Relaxed structures: C2/m TaTe2(20-1) on P-62m Pt2Ge(10-10)

2 cells of TaTe2(20-1) on 3 of Pt2Ge(10-10), with [010] along [0001]; the film is strained by +4.0% and −3.4% in the plane and +0.4% along its normal. The learned potential PET-MAD placed the film on the substrate, for up to three pairs of terminations. DFT then relaxed up to 6 Å on each side of the interface, with the rest of the substrate held and the rest of the film rigid, and the same atoms of each slab alone.

The interface (18 Ge, 36 Pt, 12 Ta and 24 Te atoms), relaxed in r2SCAN+rVV10:
90
Lattice="3.548 0 0 0 20.1345 0 0 0 36" pbc="T T F"
Pt 3.512 1.505 6.521
Ge 1.739 6.393 6.501
Pt 3.512 8.217 6.521
Ge 1.739 13.105 6.501
Pt 3.512 14.928 6.521
Ge 1.739 19.816 6.501
Pt 1.738 3.821 6.859
Pt 1.738 10.533 6.859
Pt 1.738 17.244 6.859
Pt 3.51 5.72 8.198
Pt 3.51 12.432 8.198
Pt 3.51 19.143 8.198
Ge 3.515 3.205 8.471
Ge 3.515 9.917 8.471
Ge 3.515 16.628 8.471
Pt 1.736 1.286 8.651
Pt 1.736 7.998 8.651
Pt 1.736 14.709 8.651
Pt 1.739 4.239 10.101
Pt 1.739 10.95 10.101
Pt 1.739 17.662 10.101
Ge 1.851 6.584 10.531
Ge 1.851 13.296 10.531
Ge 1.851 20.007 10.531
Pt 3.529 2.062 10.739
Pt 3.529 8.774 10.739
Pt 3.529 15.485 10.739
Pt 0.011 5.485 12.024
Pt 0.004 18.853 12.031
Pt 0 12.118 12.053
Ge 1.744 3.255 12.332
Ge 1.764 16.711 12.319
Ge 1.785 10.104 12.397
Pt 1.762 7.681 12.705
Pt 1.756 14.286 12.735
Pt 1.766 0.86 12.755
Pt 1.778 4.822 14.185
Pt 3.538 15.886 14.198
Pt 1.77 18.264 14.239
Pt 3.544 2.469 14.288
Pt 3.542 9.153 14.308
Pt 1.771 11.748 14.276
Ge 3.546 6.613 14.388
Ge 3.544 20.007 14.436
Ge 3.544 13.456 14.66
Pt 1.771 0.722 15.974
Ge 1.768 9.692 15.978
Ge 1.768 3.168 16.085
Pt 1.77 7.228 16.083
Ge 1.766 16.056 16.05
Pt 3.541 17.709 16.299
Pt 3.543 11.301 16.436
Pt 3.543 4.801 16.519
Pt 1.769 13.669 16.547
Te 1.769 0.676 18.624
Te 1.77 7.606 18.713
Te 3.543 17.721 18.835
Te 3.543 10.83 18.959
Te 3.544 4.247 19.125
Te 1.769 14.191 19.235
Ta 3.543 1.552 20.494
Ta 1.77 5.831 20.721
Ta 3.544 8.524 20.667
Ta 3.543 15.882 20.75
Ta 1.769 18.808 20.674
Ta 1.769 11.648 20.815
Te 1.769 3.186 22.003
Te 3.543 13.318 22.226
Te 3.543 19.935 22.54
Te 1.77 9.682 22.606
Te 3.544 6.53 22.69
Te 1.769 16.741 22.659
Te 1.77 0.959 25.555
Te 3.54 4.12 25.562
Te 3.544 11.026 25.555
Te 1.766 14.188 25.562
Te 1.766 7.567 26.065
Te 3.54 17.634 26.065
Ta 3.543 1.927 27.485
Ta 1.766 4.941 27.473
Ta 3.543 9.202 27.542
Ta 1.769 11.994 27.485
Ta 3.54 15.008 27.473
Ta 1.769 19.27 27.542
Te 3.541 6.564 28.973
Te 1.767 16.632 28.973
Te 1.772 3.068 29.386
Te 3.546 13.136 29.386
Te 1.769 9.944 29.485
Te 3.543 20.012 29.485

The strained slab of C2/m TaTe2(20-1) alone (12 Ta and 24 Te atoms), relaxed in r2SCAN+rVV10:
36
Lattice="3.548 0 0 0 20.1345 0 0 0 24" pbc="T T F"
Te 1.779 0.629 6.636
Te 0.005 10.695 6.635
Te 1.779 7.499 6.745
Te 0.005 17.566 6.745
Te 0.005 4.03 7.174
Te 1.779 14.097 7.174
Ta 0.006 1.395 8.594
Ta 0.005 8.659 8.645
Ta 1.78 11.462 8.593
Ta 1.779 18.728 8.645
Ta 1.778 5.65 8.69
Ta 0.004 15.717 8.69
Te 1.779 3.009 10.086
Te 0.005 13.076 10.086
Te 0.005 6.494 10.582
Te 1.779 9.627 10.565
Te 1.779 16.561 10.582
Te 0.005 19.695 10.565
Te 1.781 0.888 13.427
Te 0.003 4.049 13.434
Te 0.006 10.955 13.427
Te 1.777 14.117 13.434
Te 1.777 7.496 13.937
Te 0.003 17.563 13.937
Ta 1.776 4.87 15.345
Ta 0.002 14.938 15.345
Ta 0.005 1.856 15.357
Ta 0.005 9.131 15.414
Ta 1.779 11.923 15.357
Ta 1.779 19.199 15.414
Te 0.003 6.493 16.845
Te 1.777 16.561 16.845
Te 1.783 2.998 17.258
Te 0.009 13.065 17.258
Te 1.779 9.873 17.357
Te 0.005 19.941 17.357
